Relaxed structures from a DFT study of GaMe3 adsorbed on bare Ir(111)

They can include metastable forms and reference structures, such as a clean host or a free molecule. Learned potentials proposed many of the starting structures, and made any amorphous part.

A slab (C3GaH9Ir64), relaxed in r2SCAN+rVV10 with the first 32 atoms held:
77
Lattice="10.8437 0 0 -5.4218 9.3909 0 0 0 28" pbc="T T F"
Ir 0 1.565 5
Ir 2.711 1.565 5
Ir 5.422 1.565 5
Ir 8.133 1.565 5
Ir -1.355 3.913 5
Ir 1.355 3.913 5
Ir 4.066 3.913 5
Ir 6.777 3.913 5
Ir -2.711 6.261 5
Ir 0 6.261 5
Ir 2.711 6.261 5
Ir 5.422 6.261 5
Ir -4.066 8.608 5
Ir -1.355 8.608 5
Ir 1.355 8.608 5
Ir 4.066 8.608 5
Ir 1.355 0.783 7.213
Ir 4.066 0.783 7.213
Ir 6.777 0.783 7.213
Ir 9.488 0.783 7.213
Ir 0 3.13 7.213
Ir 2.711 3.13 7.213
Ir 5.422 3.13 7.213
Ir 8.133 3.13 7.213
Ir -1.355 5.478 7.213
Ir 1.355 5.478 7.213
Ir 4.066 5.478 7.213
Ir 6.777 5.478 7.213
Ir -2.711 7.826 7.213
Ir 0 7.826 7.213
Ir 2.711 7.826 7.213
Ir 5.422 7.826 7.213
Ir -1.35 2.345 9.391
Ir 1.362 2.348 9.393
Ir 4.071 2.34 9.388
Ir 6.784 2.338 9.386
Ir -2.702 4.69 9.389
Ir 0.005 4.707 9.41
Ir 2.713 4.693 9.391
Ir 5.427 4.69 9.388
Ir -4.055 7.038 9.391
Ir -1.336 7.039 9.42
Ir 1.347 7.037 9.415
Ir 4.065 7.037 9.39
Ir -5.416 9.386 9.385
Ir -2.7 9.384 9.391
Ir 0.007 9.386 9.409
Ir 2.713 9.382 9.387
Ir 0.002 1.558 11.562
Ir 2.701 1.569 11.557
Ir 5.426 1.591 11.605
Ir 8.15 1.565 11.558
Ir -1.368 3.896 11.555
Ir 1.373 3.892 11.556
Ir 4.074 3.909 11.563
Ir 6.778 3.907 11.562
Ir -2.728 6.248 11.56
Ir 2.735 6.251 11.561
Ir 5.426 6.256 11.561
Ir -4.069 8.602 11.558
Ir -1.369 8.605 11.588
Ir 1.378 8.602 11.586
Ir 4.075 8.603 11.558
Ir 0.007 6.227 11.692
Ga 0.018 9.341 13.724
C -0.008 6.05 13.8
H 0.024 5.001 14.098
H -0.921 6.498 14.195
H 0.869 6.554 14.211
H -2.457 8.66 14.361
H 2.446 8.689 14.461
H 7.481 0.986 14.809
C -1.659 9.261 14.794
C 1.669 9.357 14.83
H 3.407 0.9 14.881
H -1.39 8.873 15.779
H 1.391 9.082 15.85

A slab (C3GaH9Ir64), relaxed in r2SCAN+rVV10 with the first 32 atoms held:
77
Lattice="10.8437 0 0 -5.4218 9.3909 0 0 0 28" pbc="T T F"
Ir 0 1.565 5
Ir 2.711 1.565 5
Ir 5.422 1.565 5
Ir 8.133 1.565 5
Ir -1.355 3.913 5
Ir 1.355 3.913 5
Ir 4.066 3.913 5
Ir 6.777 3.913 5
Ir -2.711 6.261 5
Ir 0 6.261 5
Ir 2.711 6.261 5
Ir 5.422 6.261 5
Ir -4.066 8.608 5
Ir -1.355 8.608 5
Ir 1.355 8.608 5
Ir 4.066 8.608 5
Ir 1.355 0.783 7.213
Ir 4.066 0.783 7.213
Ir 6.777 0.783 7.213
Ir 9.488 0.783 7.213
Ir 0 3.13 7.213
Ir 2.711 3.13 7.213
Ir 5.422 3.13 7.213
Ir 8.133 3.13 7.213
Ir -1.355 5.478 7.213
Ir 1.355 5.478 7.213
Ir 4.066 5.478 7.213
Ir 6.777 5.478 7.213
Ir -2.711 7.826 7.213
Ir 0 7.826 7.213
Ir 2.711 7.826 7.213
Ir 5.422 7.826 7.213
Ir 4.068 2.346 9.39
Ir 6.788 2.346 9.39
Ir -1.34 2.351 9.401
Ir 1.353 2.35 9.398
Ir -2.697 4.694 9.394
Ir 0.006 4.702 9.424
Ir 2.71 4.695 9.384
Ir 5.425 4.696 9.386
Ir -4.056 7.042 9.393
Ir -1.338 7.032 9.412
Ir 1.349 7.032 9.408
Ir 4.068 7.042 9.394
Ir -5.416 9.388 9.378
Ir -2.706 9.385 9.392
Ir 0.005 9.384 9.386
Ir 2.715 9.384 9.387
Ir 0.003 1.538 11.597
Ir 2.728 1.558 11.56
Ir 5.427 1.568 11.56
Ir 8.125 1.556 11.563
Ir -1.376 3.922 11.59
Ir 1.381 3.918 11.587
Ir 4.069 3.912 11.56
Ir 6.77 3.911 11.556
Ir -2.728 6.265 11.559
Ir 2.733 6.258 11.559
Ir 5.423 6.262 11.563
Ir -4.069 8.612 11.562
Ir -1.359 8.627 11.556
Ir 1.365 8.625 11.553
Ir 4.07 8.61 11.562
Ir 0.009 6.285 11.7
Ga -0.008 3.12 13.714
C 0.001 6.477 13.805
H 0.191 7.511 14.096
H 0.788 5.849 14.23
H -0.971 6.173 14.192
H 8.387 4.073 14.254
H 2.001 1.874 14.669
C -1.686 3.476 14.737
H 2.334 3.61 14.681
C 1.572 2.855 14.879
H 8.743 2.487 14.952
H -1.368 3.958 15.665
H 1.252 2.913 15.921

A slab (C3GaH9Ir64), relaxed in r2SCAN+rVV10 with the first 32 atoms held:
77
Lattice="10.8437 0 0 -5.4218 9.3909 0 0 0 28" pbc="T T F"
Ir 0 1.565 5
Ir 2.711 1.565 5
Ir 5.422 1.565 5
Ir 8.133 1.565 5
Ir -1.355 3.913 5
Ir 1.355 3.913 5
Ir 4.066 3.913 5
Ir 6.777 3.913 5
Ir -2.711 6.261 5
Ir 0 6.261 5
Ir 2.711 6.261 5
Ir 5.422 6.261 5
Ir -4.066 8.608 5
Ir -1.355 8.608 5
Ir 1.355 8.608 5
Ir 4.066 8.608 5
Ir 1.355 0.783 7.213
Ir 4.066 0.783 7.213
Ir 6.777 0.783 7.213
Ir 9.488 0.783 7.213
Ir 0 3.13 7.213
Ir 2.711 3.13 7.213
Ir 5.422 3.13 7.213
Ir 8.133 3.13 7.213
Ir -1.355 5.478 7.213
Ir 1.355 5.478 7.213
Ir 4.066 5.478 7.213
Ir 6.777 5.478 7.213
Ir -2.711 7.826 7.213
Ir 0 7.826 7.213
Ir 2.711 7.826 7.213
Ir 5.422 7.826 7.213
Ir 2.718 0.002 9.388
Ir 5.436 0.025 9.401
Ir 8.133 0.004 9.389
Ir 1.376 2.333 9.421
Ir 6.776 2.349 9.44
Ir 9.485 2.346 9.389
Ir 4.086 2.351 9.393
Ir -0.007 4.683 9.387
Ir 2.716 4.692 9.376
Ir 5.429 4.676 9.392
Ir 8.118 4.671 9.401
Ir -1.353 7.042 9.373
Ir 4.09 7.033 9.421
Ir 6.78 7.036 9.388
Ir 1.363 7.056 9.387
Ir -5.414 9.386 9.385
Ir 3.999 3.952 11.527
Ir -2.659 6.274 11.535
Ir -1.341 8.556 11.535
Ir 8.183 1.536 11.587
Ir -0.002 1.557 11.562
Ir 2.691 1.569 11.615
Ir -1.339 3.92 11.568
Ir 1.332 3.931 11.559
Ir 0.002 6.26 11.554
Ir 2.683 6.272 11.559
Ir 5.408 6.275 11.614
Ir -4.07 8.61 11.551
Ir 1.358 8.591 11.568
Ir 4.073 8.614 11.562
Ir 5.347 1.543 11.75
Ir 6.76 3.989 11.751
H 2.947 1.471 13.444
H 5.621 6.1 13.445
C 4.126 1.536 13.495
C 6.156 5.047 13.498
Ga 7.023 2.206 13.566
H 4.322 0.644 14.094
H 4.229 2.444 14.094
H 5.422 4.502 14.096
H 7.027 5.325 14.095
C 6.957 2.25 15.505
H 7.023 1.231 15.888
H 6.033 2.706 15.861
H 7.804 2.824 15.882

A slab (C3GaH9Ir64), relaxed in r2SCAN+rVV10 with the first 32 atoms held:
77
Lattice="10.8437 0 0 -5.4218 9.3909 0 0 0 28" pbc="T T F"
Ir 0 1.565 5
Ir 2.711 1.565 5
Ir 5.422 1.565 5
Ir 8.133 1.565 5
Ir -1.355 3.913 5
Ir 1.355 3.913 5
Ir 4.066 3.913 5
Ir 6.777 3.913 5
Ir -2.711 6.261 5
Ir 0 6.261 5
Ir 2.711 6.261 5
Ir 5.422 6.261 5
Ir -4.066 8.608 5
Ir -1.355 8.608 5
Ir 1.355 8.608 5
Ir 4.066 8.608 5
Ir 1.355 0.783 7.213
Ir 4.066 0.783 7.213
Ir 6.777 0.783 7.213
Ir 9.488 0.783 7.213
Ir 0 3.13 7.213
Ir 2.711 3.13 7.213
Ir 5.422 3.13 7.213
Ir 8.133 3.13 7.213
Ir -1.355 5.478 7.213
Ir 1.355 5.478 7.213
Ir 4.066 5.478 7.213
Ir 6.777 5.478 7.213
Ir -2.711 7.826 7.213
Ir 0 7.826 7.213
Ir 2.711 7.826 7.213
Ir 5.422 7.826 7.213
Ir 2.717 0 9.393
Ir -1.347 2.341 9.387
Ir 4.068 2.347 9.392
Ir 6.782 2.342 9.388
Ir 1.361 2.36 9.41
Ir -2.699 4.69 9.39
Ir 0.019 4.692 9.423
Ir 2.701 4.689 9.413
Ir 5.42 4.69 9.39
Ir -4.063 7.037 9.385
Ir -1.343 7.035 9.395
Ir 1.363 7.038 9.411
Ir 4.069 7.035 9.385
Ir -5.417 9.388 9.39
Ir 0.005 9.383 9.389
Ir 2.719 9.382 9.383
Ir -0.013 1.547 11.555
Ir 2.728 1.544 11.555
Ir 5.429 1.562 11.563
Ir 8.133 1.56 11.561
Ir -1.374 3.899 11.558
Ir 4.089 3.905 11.562
Ir 6.781 3.908 11.561
Ir -2.718 6.253 11.557
Ir -0.012 6.257 11.595
Ir 2.735 6.253 11.587
Ir 5.427 6.256 11.559
Ir -4.065 8.601 11.562
Ir -1.367 8.614 11.558
Ir 1.358 8.637 11.602
Ir 4.083 8.607 11.557
Ir 1.365 3.878 11.689
Ga 1.372 7.052 13.715
C 1.36 3.687 13.795
H 1.523 2.649 14.089
H 0.397 4.019 14.183
H 2.166 4.295 14.215
H -1.096 6.091 14.219
C -0.327 6.686 14.708
H 3.399 8.274 14.661
H 3.666 6.529 14.756
C 2.93 7.32 14.905
H -0.742 7.675 14.922
H -0.016 6.2 15.635
H 2.59 7.319 15.943

A slab (C3GaH9Ir64), relaxed in r2SCAN+rVV10 with the first 32 atoms held:
77
Lattice="10.8437 0 0 -5.4218 9.3909 0 0 0 28" pbc="T T F"
Ir 0 1.565 5
Ir 2.711 1.565 5
Ir 5.422 1.565 5
Ir 8.133 1.565 5
Ir -1.355 3.913 5
Ir 1.355 3.913 5
Ir 4.066 3.913 5
Ir 6.777 3.913 5
Ir -2.711 6.261 5
Ir 0 6.261 5
Ir 2.711 6.261 5
Ir 5.422 6.261 5
Ir -4.066 8.608 5
Ir -1.355 8.608 5
Ir 1.355 8.608 5
Ir 4.066 8.608 5
Ir 1.355 0.783 7.213
Ir 4.066 0.783 7.213
Ir 6.777 0.783 7.213
Ir 9.488 0.783 7.213
Ir 0 3.13 7.213
Ir 2.711 3.13 7.213
Ir 5.422 3.13 7.213
Ir 8.133 3.13 7.213
Ir -1.355 5.478 7.213
Ir 1.355 5.478 7.213
Ir 4.066 5.478 7.213
Ir 6.777 5.478 7.213
Ir -2.711 7.826 7.213
Ir 0 7.826 7.213
Ir 2.711 7.826 7.213
Ir 5.422 7.826 7.213
Ir -1.351 2.348 9.392
Ir 4.076 2.338 9.392
Ir 6.78 2.339 9.388
Ir 1.364 2.368 9.422
Ir -2.702 4.709 9.4
Ir -0.006 4.704 9.392
Ir 2.707 4.694 9.395
Ir 5.43 4.692 9.382
Ir -4.038 7.035 9.406
Ir -1.343 7.03 9.448
Ir 1.341 7.035 9.417
Ir 4.071 7.037 9.381
Ir -5.409 9.384 9.387
Ir -2.704 9.388 9.381
Ir 0.006 9.366 9.405
Ir 2.716 9.387 9.372
Ir -1.391 3.877 11.543
Ir 6.769 3.893 11.549
Ir 2.778 6.276 11.542
Ir 5.416 6.255 11.548
Ir -0.005 1.546 11.558
Ir 2.719 1.558 11.558
Ir 5.427 1.576 11.578
Ir 8.135 1.552 11.558
Ir 1.35 3.889 11.619
Ir 4.087 3.904 11.558
Ir -4.07 8.622 11.554
Ir -1.389 8.624 11.593
Ir 1.407 8.618 11.603
Ir 4.077 8.61 11.556
Ir -2.742 6.239 11.692
Ir 0.041 6.213 11.753
H 1.229 4.095 13.436
C 0.655 5.136 13.482
Ga -0.021 8.111 13.557
C -2.95 6.219 13.798
H -0.213 4.829 14.07
H 1.373 5.691 14.091
H 6.994 5.674 14.088
H -2.086 5.728 14.247
H -3.023 7.243 14.167
C 0.029 8.063 15.494
H 1.037 7.824 15.833
H -0.671 7.313 15.865
H -0.256 9.041 15.882

A slab (C3GaH9Ir64), relaxed in r2SCAN+rVV10 with the first 32 atoms held:
77
Lattice="10.8437 0 0 -5.4218 9.3909 0 0 0 28" pbc="T T F"
Ir 0 1.565 5
Ir 2.711 1.565 5
Ir 5.422 1.565 5
Ir 8.133 1.565 5
Ir -1.355 3.913 5
Ir 1.355 3.913 5
Ir 4.066 3.913 5
Ir 6.777 3.913 5
Ir -2.711 6.261 5
Ir 0 6.261 5
Ir 2.711 6.261 5
Ir 5.422 6.261 5
Ir -4.066 8.608 5
Ir -1.355 8.608 5
Ir 1.355 8.608 5
Ir 4.066 8.608 5
Ir 1.355 0.783 7.213
Ir 4.066 0.783 7.213
Ir 6.777 0.783 7.213
Ir 9.488 0.783 7.213
Ir 0 3.13 7.213
Ir 2.711 3.13 7.213
Ir 5.422 3.13 7.213
Ir 8.133 3.13 7.213
Ir -1.355 5.478 7.213
Ir 1.355 5.478 7.213
Ir 4.066 5.478 7.213
Ir 6.777 5.478 7.213
Ir -2.711 7.826 7.213
Ir 0 7.826 7.213
Ir 2.711 7.826 7.213
Ir 5.422 7.826 7.213
Ir 4.068 2.347 9.39
Ir 6.788 2.346 9.39
Ir -1.34 2.351 9.402
Ir 1.353 2.351 9.398
Ir -2.697 4.694 9.395
Ir 0.007 4.702 9.425
Ir 2.71 4.695 9.383
Ir 5.425 4.696 9.386
Ir -4.056 7.042 9.393
Ir -1.338 7.032 9.412
Ir 1.349 7.033 9.408
Ir 4.068 7.042 9.394
Ir -5.416 9.387 9.377
Ir -2.706 9.386 9.392
Ir 0.005 9.384 9.386
Ir 2.715 9.385 9.387
Ir 0.003 1.538 11.597
Ir 2.728 1.558 11.56
Ir 5.427 1.568 11.56
Ir 8.125 1.556 11.563
Ir -1.376 3.922 11.591
Ir 1.382 3.918 11.587
Ir 4.069 3.912 11.56
Ir 6.769 3.911 11.556
Ir -2.729 6.265 11.559
Ir 2.733 6.257 11.559
Ir 5.422 6.262 11.563
Ir -4.069 8.612 11.561
Ir -1.359 8.627 11.556
Ir 1.365 8.625 11.552
Ir 4.07 8.609 11.562
Ir 0.009 6.286 11.699
Ga -0.007 3.105 13.712
C 0.003 6.483 13.803
H 0.22 7.512 14.093
H 8.397 4.11 14.236
H 0.771 5.835 14.231
H -0.978 6.205 14.189
H 2.059 1.885 14.602
C -1.681 3.512 14.725
H 2.262 3.631 14.796
C 1.554 2.807 14.893
H 8.737 2.533 14.961
H -1.351 4.007 15.641
H 1.203 2.739 15.924

A slab (C3GaH9Ir64), relaxed in r2SCAN+rVV10 with the first 32 atoms held:
77
Lattice="10.8437 0 0 -5.4218 9.3909 0 0 0 28" pbc="T T F"
Ir 0 1.565 5
Ir 2.711 1.565 5
Ir 5.422 1.565 5
Ir 8.133 1.565 5
Ir -1.355 3.913 5
Ir 1.355 3.913 5
Ir 4.066 3.913 5
Ir 6.777 3.913 5
Ir -2.711 6.261 5
Ir 0 6.261 5
Ir 2.711 6.261 5
Ir 5.422 6.261 5
Ir -4.066 8.608 5
Ir -1.355 8.608 5
Ir 1.355 8.608 5
Ir 4.066 8.608 5
Ir 1.355 0.783 7.213
Ir 4.066 0.783 7.213
Ir 6.777 0.783 7.213
Ir 9.488 0.783 7.213
Ir 0 3.13 7.213
Ir 2.711 3.13 7.213
Ir 5.422 3.13 7.213
Ir 8.133 3.13 7.213
Ir -1.355 5.478 7.213
Ir 1.355 5.478 7.213
Ir 4.066 5.478 7.213
Ir 6.777 5.478 7.213
Ir -2.711 7.826 7.213
Ir 0 7.826 7.213
Ir 2.711 7.826 7.213
Ir 5.422 7.826 7.213
Ir -1.349 2.344 9.388
Ir 1.361 2.345 9.389
Ir 4.072 2.345 9.392
Ir 6.782 2.345 9.392
Ir -2.703 4.693 9.391
Ir 0.005 4.7 9.412
Ir 2.713 4.694 9.391
Ir 5.427 4.691 9.391
Ir -4.059 7.039 9.391
Ir -1.343 7.036 9.41
Ir 1.356 7.038 9.409
Ir 4.072 7.04 9.387
Ir -5.416 9.387 9.39
Ir -2.705 9.387 9.39
Ir 0.006 9.385 9.39
Ir 2.717 9.387 9.387
Ir 0.004 1.562 11.564
Ir 2.714 1.562 11.563
Ir 5.428 1.563 11.565
Ir 8.138 1.561 11.564
Ir -1.361 3.897 11.559
Ir 1.372 3.892 11.561
Ir 4.072 3.909 11.567
Ir 6.782 3.909 11.565
Ir -2.726 6.253 11.56
Ir 0 6.255 11.626
Ir 2.739 6.254 11.558
Ir 5.426 6.259 11.562
Ir -4.063 8.606 11.564
Ir -1.357 8.626 11.559
Ir 1.365 8.623 11.559
Ir 4.072 8.606 11.564
H 0.694 6.146 13.467
H -0.677 7.238 14.103
C -0.111 6.315 14.242
H -0.764 5.458 14.373
H 3.42 7.046 14.697
H 2.51 8.542 14.7
C 2.761 7.67 15.311
Ga 1.157 6.66 15.754
H 3.316 7.996 16.191
H -0.214 5.329 17.482
C 0.649 5.991 17.516
H 1.489 5.462 17.97
H 0.412 6.838 18.166

A slab (C3GaH9Ir64), relaxed in r2SCAN+rVV10 with the first 32 atoms held:
77
Lattice="10.8437 0 0 -5.4218 9.3909 0 0 0 28" pbc="T T F"
Ir 0 1.565 5
Ir 2.711 1.565 5
Ir 5.422 1.565 5
Ir 8.133 1.565 5
Ir -1.355 3.913 5
Ir 1.355 3.913 5
Ir 4.066 3.913 5
Ir 6.777 3.913 5
Ir -2.711 6.261 5
Ir 0 6.261 5
Ir 2.711 6.261 5
Ir 5.422 6.261 5
Ir -4.066 8.608 5
Ir -1.355 8.608 5
Ir 1.355 8.608 5
Ir 4.066 8.608 5
Ir 1.355 0.783 7.213
Ir 4.066 0.783 7.213
Ir 6.777 0.783 7.213
Ir 9.488 0.783 7.213
Ir 0 3.13 7.213
Ir 2.711 3.13 7.213
Ir 5.422 3.13 7.213
Ir 8.133 3.13 7.213
Ir -1.355 5.478 7.213
Ir 1.355 5.478 7.213
Ir 4.066 5.478 7.213
Ir 6.777 5.478 7.213
Ir -2.711 7.826 7.213
Ir 0 7.826 7.213
Ir 2.711 7.826 7.213
Ir 5.422 7.826 7.213
Ir 8.138 0.002 9.395
Ir 1.359 2.343 9.386
Ir 4.077 2.344 9.389
Ir 6.787 2.343 9.379
Ir -1.351 2.362 9.407
Ir -2.697 4.692 9.428
Ir -0.011 4.691 9.409
Ir 2.718 4.691 9.391
Ir 5.444 4.698 9.405
Ir -4.052 7.026 9.404
Ir -1.35 7.046 9.399
Ir 1.355 7.037 9.393
Ir 4.069 7.042 9.376
Ir -5.409 9.387 9.395
Ir -2.697 9.376 9.41
Ir -0.004 9.381 9.41
Ir 0.012 1.548 11.555
Ir 2.715 1.577 11.559
Ir 5.426 1.579 11.553
Ir 8.125 1.559 11.556
Ir 1.38 3.91 11.553
Ir 4.056 3.903 11.567
Ir 6.774 3.874 11.614
Ir -2.69 6.278 11.595
Ir 0.014 6.26 11.551
Ir 2.711 6.261 11.559
Ir 5.384 6.285 11.602
Ir -4.078 8.619 11.563
Ir 1.374 8.604 11.561
Ir 4.064 8.612 11.559
Ir -1.321 3.893 11.704
Ir -1.345 8.608 11.679
Ga 6.733 5.495 13.54
C -1.155 3.798 13.81
C -1.331 8.645 13.793
H 4.735 0.064 14.138
H -0.239 3.283 14.105
H 8.831 3.253 14.209
H -1.134 4.813 14.214
H -0.954 7.695 14.173
H -2.347 8.809 14.156
C 6.763 5.55 15.477
H 6.986 6.567 15.801
H 7.527 4.871 15.856
H 5.787 5.253 15.859

A slab (C3GaH9Ir64), relaxed in r2SCAN+rVV10 with the first 32 atoms held:
77
Lattice="10.8437 0 0 -5.4218 9.3909 0 0 0 28" pbc="T T F"
Ir 0 1.565 5
Ir 2.711 1.565 5
Ir 5.422 1.565 5
Ir 8.133 1.565 5
Ir -1.355 3.913 5
Ir 1.355 3.913 5
Ir 4.066 3.913 5
Ir 6.777 3.913 5
Ir -2.711 6.261 5
Ir 0 6.261 5
Ir 2.711 6.261 5
Ir 5.422 6.261 5
Ir -4.066 8.608 5
Ir -1.355 8.608 5
Ir 1.355 8.608 5
Ir 4.066 8.608 5
Ir 1.355 0.783 7.213
Ir 4.066 0.783 7.213
Ir 6.777 0.783 7.213
Ir 9.488 0.783 7.213
Ir 0 3.13 7.213
Ir 2.711 3.13 7.213
Ir 5.422 3.13 7.213
Ir 8.133 3.13 7.213
Ir -1.355 5.478 7.213
Ir 1.355 5.478 7.213
Ir 4.066 5.478 7.213
Ir 6.777 5.478 7.213
Ir -2.711 7.826 7.213
Ir 0 7.826 7.213
Ir 2.711 7.826 7.213
Ir 5.422 7.826 7.213
Ir 8.132 0.02 9.422
Ir 1.354 2.349 9.374
Ir 4.072 2.344 9.382
Ir -1.341 2.361 9.403
Ir 6.792 2.351 9.391
Ir -2.684 4.696 9.435
Ir -0.005 4.69 9.43
Ir 2.703 4.696 9.385
Ir 5.436 4.69 9.384
Ir -4.051 7.031 9.408
Ir -1.367 7.018 9.409
Ir 1.35 7.032 9.392
Ir 4.06 7.037 9.391
Ir -5.415 9.389 9.391
Ir -2.703 9.378 9.387
Ir 0.003 9.383 9.387
Ir 0.051 1.524 11.544
Ir 6.715 3.937 11.54
Ir 8.142 1.543 11.611
Ir 2.724 1.56 11.556
Ir 5.41 1.558 11.558
Ir 1.411 3.869 11.604
Ir 4.062 3.907 11.555
Ir -0.006 6.308 11.589
Ir 2.719 6.268 11.566
Ir 5.391 6.253 11.554
Ir -4.071 8.62 11.552
Ir -1.346 8.622 11.555
Ir 1.35 8.607 11.562
Ir 4.071 8.59 11.563
Ir -1.386 3.858 11.737
Ir -2.741 6.284 11.689
H 8.189 1.815 13.431
C 8.811 2.824 13.478
Ga 0.228 4.849 13.539
C -2.906 6.463 13.791
H -1.197 2.479 14.091
H 8.114 3.428 14.063
H -3.792 7.037 14.069
H -2.984 5.47 14.235
H -2.021 6.973 14.177
C 0.183 4.802 15.477
H 0.656 3.889 15.839
H -0.849 4.843 15.825
H 0.725 5.664 15.868

The free adsorbate (C3GaH9), relaxed in r2SCAN+rVV10:
13
C3GaH9
Ga -0.004 -0.02 -0.001
C -1.267 -0.298 -1.475
H -1.871 0.605 -1.6
H -1.951 -1.128 -1.294
H -0.749 -0.465 -2.421
C 1.658 0.968 -0.325
H 2.445 0.257 -0.593
H 1.998 1.504 0.562
H 1.566 1.673 -1.153
C -0.394 -0.691 1.799
H -0.862 0.109 2.381
H -1.084 -1.535 1.791
H 0.515 -0.979 2.329

A slab (C3GaH9Ir64), relaxed in rev-vdW-DF2 with the first 32 atoms held:
77
Lattice="10.9141 0 0 -5.4571 9.4519 0 0 0 28.182" pbc="T T F"
Ir 0 1.575 5.033
Ir 2.729 1.575 5.033
Ir 5.457 1.575 5.033
Ir 8.186 1.575 5.033
Ir -1.364 3.938 5.033
Ir 1.364 3.938 5.033
Ir 4.092 3.938 5.033
Ir 6.821 3.938 5.033
Ir -2.729 6.302 5.033
Ir 0 6.302 5.033
Ir 2.729 6.302 5.033
Ir 5.457 6.302 5.033
Ir -4.092 8.664 5.033
Ir -1.364 8.664 5.033
Ir 1.364 8.664 5.033
Ir 4.092 8.664 5.033
Ir 1.364 0.788 7.26
Ir 4.092 0.788 7.26
Ir 6.821 0.788 7.26
Ir 9.55 0.788 7.26
Ir 0 3.15 7.26
Ir 2.729 3.15 7.26
Ir 5.457 3.15 7.26
Ir 8.186 3.15 7.26
Ir -1.364 5.514 7.26
Ir 1.364 5.514 7.26
Ir 4.092 5.514 7.26
Ir 6.821 5.514 7.26
Ir -2.729 7.877 7.26
Ir 0 7.877 7.26
Ir 2.729 7.877 7.26
Ir 5.457 7.877 7.26
Ir -1.357 2.364 9.45
Ir -2.719 4.726 9.449
Ir -4.083 7.086 9.444
Ir 0.003 9.442 9.446
Ir 1.368 2.368 9.453
Ir 4.097 2.366 9.454
Ir 6.825 2.363 9.451
Ir 0.006 4.737 9.47
Ir 2.734 4.729 9.464
Ir 5.458 4.727 9.463
Ir -1.349 7.078 9.474
Ir 1.355 7.079 9.466
Ir 4.094 7.08 9.461
Ir -5.454 9.446 9.451
Ir -2.723 9.441 9.453
Ir 2.731 9.441 9.452
Ir 0.003 1.57 11.64
Ir 2.726 1.563 11.634
Ir 5.465 1.567 11.631
Ir 8.191 1.571 11.64
Ir -1.372 3.927 11.633
Ir 1.362 3.914 11.641
Ir 6.84 3.927 11.639
Ir -2.746 6.295 11.634
Ir -4.096 8.661 11.64
Ir -1.367 8.679 11.636
Ir 1.369 8.675 11.63
Ir 4.096 8.679 11.636
Ir 4.094 3.916 11.668
Ir 2.721 6.306 11.658
Ir 5.478 6.308 11.673
Ir -0.003 6.299 11.754
Ga 4.038 5.484 13.814
C -0.055 6.32 13.879
H -1.077 6.531 14.222
H 0.626 7.099 14.249
H 4.411 2.831 14.285
H 0.262 5.337 14.255
H 3.371 7.898 14.557
C 4.358 3.773 14.839
C 3.722 6.997 15.073
H 5.315 3.946 15.355
H 3.535 3.73 15.569
H 4.684 7.205 15.566
H 2.989 6.674 15.826

A slab (C3GaH9Ir64), relaxed in vdW-DF2 with the first 32 atoms held:
77
Lattice="11.2731 0 0 -5.6365 9.7628 0 0 0 29.1088" pbc="T T F"
Ir 0 1.627 5.198
Ir 2.818 1.627 5.198
Ir 5.637 1.627 5.198
Ir 8.455 1.627 5.198
Ir -1.409 4.068 5.198
Ir 1.409 4.068 5.198
Ir 4.227 4.068 5.198
Ir 7.045 4.068 5.198
Ir -2.818 6.509 5.198
Ir 0 6.509 5.198
Ir 2.818 6.509 5.198
Ir 5.637 6.509 5.198
Ir -4.227 8.949 5.198
Ir -1.409 8.949 5.198
Ir 1.409 8.949 5.198
Ir 4.227 8.949 5.198
Ir 1.409 0.814 7.499
Ir 4.227 0.814 7.499
Ir 7.045 0.814 7.499
Ir 9.864 0.814 7.499
Ir 0 3.254 7.499
Ir 2.818 3.254 7.499
Ir 5.637 3.254 7.499
Ir 8.455 3.254 7.499
Ir -1.409 5.695 7.499
Ir 1.409 5.695 7.499
Ir 4.227 5.695 7.499
Ir 7.045 5.695 7.499
Ir -2.818 8.136 7.499
Ir 0 8.136 7.499
Ir 2.818 8.136 7.499
Ir 5.637 8.136 7.499
Ir 5.638 -0.001 9.759
Ir 8.457 0 9.758
Ir -1.407 2.439 9.76
Ir 1.411 2.44 9.76
Ir 4.228 2.44 9.76
Ir 7.047 2.44 9.76
Ir -2.817 4.881 9.76
Ir 0.001 4.88 9.76
Ir 2.82 4.88 9.758
Ir 5.638 4.881 9.76
Ir -4.226 7.322 9.759
Ir -1.408 7.321 9.759
Ir 1.411 7.321 9.761
Ir 4.229 7.321 9.76
Ir -5.636 9.762 9.76
Ir -2.817 9.761 9.76
Ir 0.002 1.626 12.023
Ir 2.821 1.626 12.023
Ir 5.639 1.626 12.023
Ir 8.456 1.627 12.022
Ir -1.408 4.067 12.022
Ir 1.41 4.063 12.02
Ir 4.231 4.066 12.021
Ir 7.048 4.067 12.023
Ir -2.817 6.506 12.021
Ir 0.005 6.506 12.023
Ir 2.819 6.51 12.024
Ir 5.638 6.506 12.022
Ir -4.224 8.948 12.023
Ir 1.41 8.947 12.022
Ir 4.233 8.948 12.02
Ir -1.409 8.95 12.021
H 1.883 4.554 15.219
H 3.462 5.38 15.25
H 3.565 8.752 15.222
H -0.993 6.336 15.256
H -0.919 8.115 15.257
H 2.062 9.707 15.253
Ga 1.51 7.141 15.526
C 2.46 5.358 15.682
C -0.506 7.206 15.699
C 2.581 8.851 15.686
H 2.555 5.139 16.752
H -0.737 7.213 16.771
H 2.725 9.045 16.755
